Orthorhombic ReFeB2 from first principles

ReFeB2 was derived from MnFeB2 (Amm2; itself a constructed crystal) by replacing Mn by Re.

Method
Structure relaxed by r2SCAN in our DFT code. Also run on that structure: PBEsol+SOC (VASP). Relaxed separately: the hybrid HSE06 (our DFT code) and PBEsol (our DFT code).

Computing times, on virtual CPUs of a shared AMD EPYC server
Method | k-points | One run
r2SCAN (our DFT code) | 13×14×14 | 1.9 min on 1 CPU
r2SCAN (VASP) | 13×14×14 | not given
PBEsol (our DFT code) | 13×14×14 | 86 s on 1 CPU
PBEsol+SOC (VASP) | 13×14×14 | not given
SCAN (VASP) | 13×14×14 | not given
MS-B86bl (VASP) | 13×14×14 | not given
HSE06 (our DFT code) | 11×11×11 | 56 s on 8 CPUs
PBEsol+DMFT (w2dynamics) | 16×16×16 | not given
One run is the wall time to compute the 4-atom cell from scratch, at fixed geometry with those k-points, plus any analysis of its bands, orbitals and charges, which differs between methods. DMFT's k-points and times are for primitive cells, which can have fewer atoms, and one run covers its bands and all the iterations of its loop.

r2SCAN tends to overstate a metal's moments. HSE06 tends to make a metal's bands too wide and its moments too large, so a GGA is often nearer to measurement. The density of states is a broadened average over interpolated bands, and can be 20% or more from the value at the Fermi level itself. Bulk ReFeB2 was computed with parallel spins. At its relaxed geometry under PBEsol, one antiparallel start ends about 25 meV per magnetic atom higher, and no other order was tried. That test may not hold for r2SCAN, which finds much larger moments.

Structure
The crystal is orthorhombic (Amm2). Its primitive cell in fractional coordinates:
a, b, c = 3.026, 4.274, 4.274 Å; α, β, γ = 41.24°, 90°, 90°
B 0 0.2878 0.2878
B 0.5 0.4174 0.4174
Re 0 0.0046 0.0046
Fe 0.5 0.7201 0.7201

Properties
Formation energy (eV/atom): r2SCAN gives −0.211, PBEsol gives −0.312
Spin moment per atom (μB): r2SCAN gives 0.56, HSE06 gives 0.79, PBEsol gives 0.36, PBEsol+SOC gives 0.39
Volume per atom (Å³): r2SCAN gives 9.11, PBEsol gives 8.91
Bulk modulus (GPa): PBEsol gives 337
Density of states at E_F (states/eV per atom): r2SCAN gives 0.44, HSE06 gives 0.33, PBEsol gives 0.63, PBEsol+SOC gives 0.64
Shear modulus (GPa): PBEsol gives 147
Debye temperature from elasticity (K): PBEsol gives 556

It has no band gap in r2SCAN, and the states at the Fermi level are mainly Fe d and Re d. It has none in HSE06 either. The machine-learned potential SevenNet-l3i5 disagrees on the shear modulus, giving 91 GPa. Dynamical mean-field theory (PBEsol+DMFT in w2dynamics; U = 6.6 eV and J = 0.82 eV on Fe d) describes the paramagnet at 600 K. Such results depend on U and J. The paramagnet is a metal whose quasiparticles are damped, so its mass enhancement is rough. It has a mass enhancement of 2.2 and unscreened d moments of up to 1.0 μB.

Stability
At 0 K, r2SCAN finds no imaginary vibration at the zone centre.